Relaxed crystal structures

SrZn2Sb2 (P-3m1), relaxed in r2SCAN+rVV10:
{"group": "P-3m1", "cell": {"a": 4.486, "c": 7.681}, "sites": [["Sr", "1a", 0, 0, 0], ["Zn", "2d", "1/3", "2/3", 0.3673], ["Sb", "2d", "1/3", "2/3", 0.7293]]}

SrZn2Al2 (I4/mmm), relaxed in r2SCAN+rVV10:
{"group": "I4/mmm", "cell": {"a": 4.223, "c": 11.286}, "sites": [["Sr", "2a", 0, 0, 0], ["Al", "4d", 0, 0.5, 0.25], ["Zn", "4e", 0, 0, 0.3869]]}

SrGa2Al2 (I4/mmm), relaxed in r2SCAN+rVV10:
{"group": "I4/mmm", "cell": {"a": 4.346, "c": 10.975}, "sites": [["Sr", "2a", 0, 0, 0], ["Al", "4d", 0, 0.5, 0.25], ["Ga", "4e", 0, 0, 0.3844]]}

SrMg2In2 (I4/mmm), relaxed in r2SCAN+rVV10:
{"group": "I4/mmm", "cell": {"a": 4.675, "c": 12.697}, "sites": [["Sr", "2a", 0, 0, 0], ["Mg", "4d", 0, 0.5, 0.25], ["In", "4e", 0, 0, 0.389]]}

SrMg2Cd2 (I4/mmm), relaxed in r2SCAN+rVV10:
{"group": "I4/mmm", "cell": {"a": 4.516, "c": 13.184}, "sites": [["Sr", "2a", 0, 0, 0], ["Mg", "4d", 0, 0.5, 0.25], ["Cd", "4e", 0, 0, 0.3926]]}

SrMg2Cd2 (I4/mmm), relaxed in PBEsol:
{"group": "I4/mmm", "cell": {"a": 4.497, "c": 13.122}, "sites": [["Sr", "2a", 0, 0, 0], ["Mg", "4d", 0, 0.5, 0.25], ["Cd", "4e", 0, 0, 0.3927]]}

SrAl2Si2 (P-3m1), relaxed in r2SCAN+rVV10:
{"group": "P-3m1", "cell": {"a": 4.183, "c": 7.413}, "sites": [["Sr", "1a", 0, 0, 0], ["Al", "2d", "1/3", "2/3", 0.6246], ["Si", "2d", "1/3", "2/3", 0.2766]]}

Li2SrCd2 (I4/mmm), relaxed in r2SCAN+rVV10:
{"group": "I4/mmm", "cell": {"a": 4.452, "c": 13.099}, "sites": [["Sr", "2a", 0, 0, 0], ["Li", "4d", 0, 0.5, 0.25], ["Cd", "4e", 0, 0, 0.3881]]}

SrCd2In2 (I4/mmm), relaxed in PBEsol:
{"group": "I4/mmm", "cell": {"a": 4.592, "c": 12.596}, "sites": [["Sr", "2a", 0, 0, 0], ["In", "4d", 0, 0.5, 0.25], ["Cd", "4e", 0, 0, 0.3921]]}

SrHg2Cd2 (I4/mmm), relaxed in r2SCAN+rVV10:
{"group": "I4/mmm", "cell": {"a": 4.462, "c": 13.006}, "sites": [["Sr", "2a", 0, 0, 0], ["Cd", "4d", 0, 0.5, 0.25], ["Hg", "4e", 0, 0, 0.3915]]}

SrMg2Al2 (I4/mmm), relaxed in PBEsol:
{"group": "I4/mmm", "cell": {"a": 4.426, "c": 12.673}, "sites": [["Sr", "2a", 0, 0, 0], ["Al", "4d", 0, 0.5, 0.25], ["Mg", "4e", 0, 0, 0.3858]]}

SrCd2Al2 (I4/mmm), relaxed in r2SCAN+rVV10:
{"group": "I4/mmm", "cell": {"a": 4.384, "c": 12.282}, "sites": [["Sr", "2a", 0, 0, 0], ["Al", "4d", 0, 0.5, 0.25], ["Cd", "4e", 0, 0, 0.3861]]}

SrIn2Pb2 (I4/mmm), relaxed in PBEsol:
{"group": "I4/mmm", "cell": {"a": 4.639, "c": 14.653}, "sites": [["Sr", "2a", 0, 0, 0], ["In", "4d", 0, 0.5, 0.25], ["Pb", "4e", 0, 0, 0.3923]]}

SrTl2In2 (I4/mmm), relaxed in PBEsol:
{"group": "I4/mmm", "cell": {"a": 4.831, "c": 12.881}, "sites": [["Sr", "2a", 0, 0, 0], ["In", "4d", 0, 0.5, 0.25], ["Tl", "4e", 0, 0, 0.3877]]}

SrAg2Sn2 (I4/mmm), relaxed in r2SCAN+rVV10:
{"group": "I4/mmm", "cell": {"a": 4.664, "c": 11.588}, "sites": [["Sr", "2a", 0, 0, 0], ["Ag", "4d", 0, 0.5, 0.25], ["Sn", "4e", 0, 0, 0.3789]]}
